Relaxed crystal structures

BaMn2Ru4O11 (Cc), relaxed in r2SCAN+U:
{"group": "Cc", "cell": {"a": 5.997, "b": 10.359, "c": 13.508, "beta": 90.18}, "sites": [["Ba", "4a", 0, 0.1681, 0], ["Mn", "4a", 0.0002, 0.1656, 0.5024], ["Mn", "4a", 0.2526, 0.25, 0.2517], ["Ru", "4a", 0.003, 0.0008, 0.751], ["Ru", "4a", 0.0031, 0.4993, 0.8987], ["Ru", "4a", 0.2536, 0.2499, 0.7506], ["Ru", "4a", 0.4981, 0.0002, 0.6013], ["O", "4a", 0.0014, 0.3219, 0.8258], ["O", "4a", 0.0041, 0.3563, 0.5015], ["O", "4a", 0.0097, 0.3237, 0.1742], ["O", "4a", 0.0201, 0.1612, 0.6652], ["O", "4a", 0.2122, 0.4292, 0.0055], ["O", "4a", 0.2474, 0.0849, 0.8274], ["O", "4a", 0.2468, 0.0884, 0.1719], ["O", "4a", 0.265, 0.4141, 0.6709], ["O", "4a", 0.2687, 0.4118, 0.3274], ["O", "4a", 0.2886, 0.0753, 0.4997], ["O", "4a", 0.4864, 0.3395, 0.8365]]}

Ca2YRuO6 (Pc), relaxed in r2SCAN:
{"group": "Pc", "cell": {"a": 5.469, "b": 5.807, "c": 9.655, "beta": 124.6}, "sites": [["Ca", "2a", 0, 0.1899, 0], ["Ca", "2a", 0.2642, 0.2419, 0.746], ["Y", "2a", 0.53, 0.318, 0.4901], ["Ru", "2a", 0.7632, 0.2495, 0.2459], ["O", "2a", 0.1266, 0.1923, 0.4729], ["O", "2a", 0.4178, 0.3137, 0.0184], ["O", "2a", 0.5272, 0.0804, 0.3049], ["O", "2a", 0.662, 0.4758, 0.8226], ["O", "2a", 0.8441, 0.0392, 0.6699], ["O", "2a", 0.9942, 0.4343, 0.1924]]}

SrAlRuO5 (C2/c), relaxed in r2SCAN:
{"group": "C2/c", "cell": {"a": 6.768, "b": 9.056, "c": 7.233, "beta": 114.41}, "sites": [["Sr", "4e", 0, 0.3336, 0.25], ["Al", "4e", 0, 0.6909, 0.25], ["Ru", "4a", 0, 0, 0], ["O", "4e", 0, 0.0586, 0.25], ["O", "8f", 0.0971, 0.2011, 0.6025], ["O", "8f", 0.1988, 0.4324, 0.9121]]}

CaCoRuO5 (P-1), relaxed in r2SCAN:
{"group": "P-1", "cell": {"a": 5.385, "b": 5.683, "c": 7.209, "alpha": 105.14, "beta": 99.99, "gamma": 109.51}, "sites": [["Ca", "2i", 0.3545, 0.6846, 0.2075], ["Co", "2i", 0.3161, 0.6808, 0.7414], ["Ru", "1a", 0, 0, 0], ["Ru", "1b", 0, 0, 0.5], ["O", "2i", 0.0594, 0.685, 0.8773], ["O", "2i", 0.0965, 0.9389, 0.2479], ["O", "2i", 0.2783, 0.3542, 0.5924], ["O", "2i", 0.2855, 0.8883, 0.5933], ["O", "2i", 0.3848, 0.2347, 0.045]]}
